Relaxed point defects in MgCdS2 (R-3m)

Each is one defect in a periodic cell, named by the atoms that it adds and removes. Nearby atoms may have rearranged, and its site needn't be the most stable one. Unless it was free, the lattice is the bulk crystal's, which may come from another functional.

Cl in place of one S atom (Cd25ClMg25S49, charge +1), relaxed in r2SCAN+rVV10:
100
Lattice="-9.3995 -5.4268 6.1463 0 10.8536 6.1463 -9.3995 5.4268 -6.1463" pbc="T T T"
Mg -9.399 5.429 -6.142
Cd -11.386 4.282 -3.16
Cd -7.411 4.282 -3.159
Cd -9.399 7.724 -3.16
S -15.039 2.173 -1.456
S -11.259 2.211 -1.464
S -7.538 2.21 -1.462
S -3.759 2.172 -1.456
S -13.117 5.427 -1.464
S -5.679 5.427 -1.46
S -11.256 8.65 -1.461
S -7.541 8.65 -1.46
S -9.399 11.942 -1.456
Cl -9.399 5.429 -1.361
Mg -15.029 0.006 -0.009
Mg -13.159 3.258 -0.005
Mg -5.637 3.257 -0.004
Mg -9.399 9.772 -0.005
Mg -9.398 3.17 0.068
Mg -11.354 6.558 0.068
Mg -7.442 6.558 0.069
S -5.637 1.088 1.449
S -11.27 4.349 1.433
S -7.525 4.348 1.435
S -3.76 4.342 1.45
S -9.398 7.591 1.434
S -11.277 10.856 1.449
S -7.52 10.855 1.45
S -16.94 1.075 1.497
S -13.159 1.089 1.451
S -9.398 1.059 1.465
S -1.859 1.075 1.495
S -15.037 4.342 1.451
S -13.182 7.613 1.465
S -5.614 7.614 1.466
S -9.399 14.135 1.496
Cd -13.146 -1.081 3.069
Cd -9.398 -1.107 3.084
Cd -5.652 -1.081 3.069
Cd -15.034 2.175 3.071
Cd -11.284 2.176 3.07
Cd -7.512 2.174 3.07
Cd -3.764 2.176 3.07
Cd -16.91 5.437 3.07
Cd -13.158 5.423 3.071
Cd -9.398 5.429 3.063
Cd -5.637 5.423 3.071
Cd -1.888 5.438 3.069
Cd -15.058 8.697 3.083
Cd -11.274 8.69 3.071
Cd -7.523 8.689 3.071
Cd -3.738 8.697 3.084
Cd -13.163 11.929 3.069
Cd -9.398 11.935 3.071
Cd -5.635 11.929 3.069
S -9.398 -3.256 4.71
S -11.283 0.006 4.682
S -7.513 0.005 4.682
S -13.163 3.256 4.689
S -9.398 3.262 4.676
S -5.633 3.255 4.689
S -15.037 6.508 4.682
S -11.276 6.514 4.676
S -7.52 6.513 4.677
S -3.758 6.508 4.683
S -16.919 9.772 4.71
S -13.153 9.774 4.683
S -9.398 9.777 4.689
S -5.644 9.775 4.683
S -1.877 9.772 4.709
Mg -11.286 -2.162 6.136
Mg -7.511 -2.163 6.138
Mg -13.149 1.086 6.145
Mg -9.398 1.12 6.127
Mg -5.647 1.085 6.144
Mg -11.275 4.345 6.145
Mg -7.521 4.344 6.145
Mg -15.035 4.352 6.144
Mg -3.762 4.353 6.145
Mg -16.917 7.589 6.136
Mg -13.13 7.584 6.127
Mg -9.399 7.597 6.145
Mg -5.665 7.584 6.127
Mg -1.88 7.59 6.136
Mg -11.285 10.85 6.144
Mg -7.512 10.848 6.144
Mg -3.767 10.859 6.136
S -9.399 -1.033 7.561
S -11.275 2.18 7.599
S -7.521 2.18 7.6
S -13.15 5.427 7.599
S -9.398 5.429 7.603
S -5.647 5.428 7.6
S -14.996 8.659 7.561
S -11.273 8.679 7.599
S -7.524 8.677 7.6
S -3.802 8.659 7.562
Cd -9.398 3.263 9.22
Cd -11.274 6.512 9.219
Cd -7.522 6.512 9.22
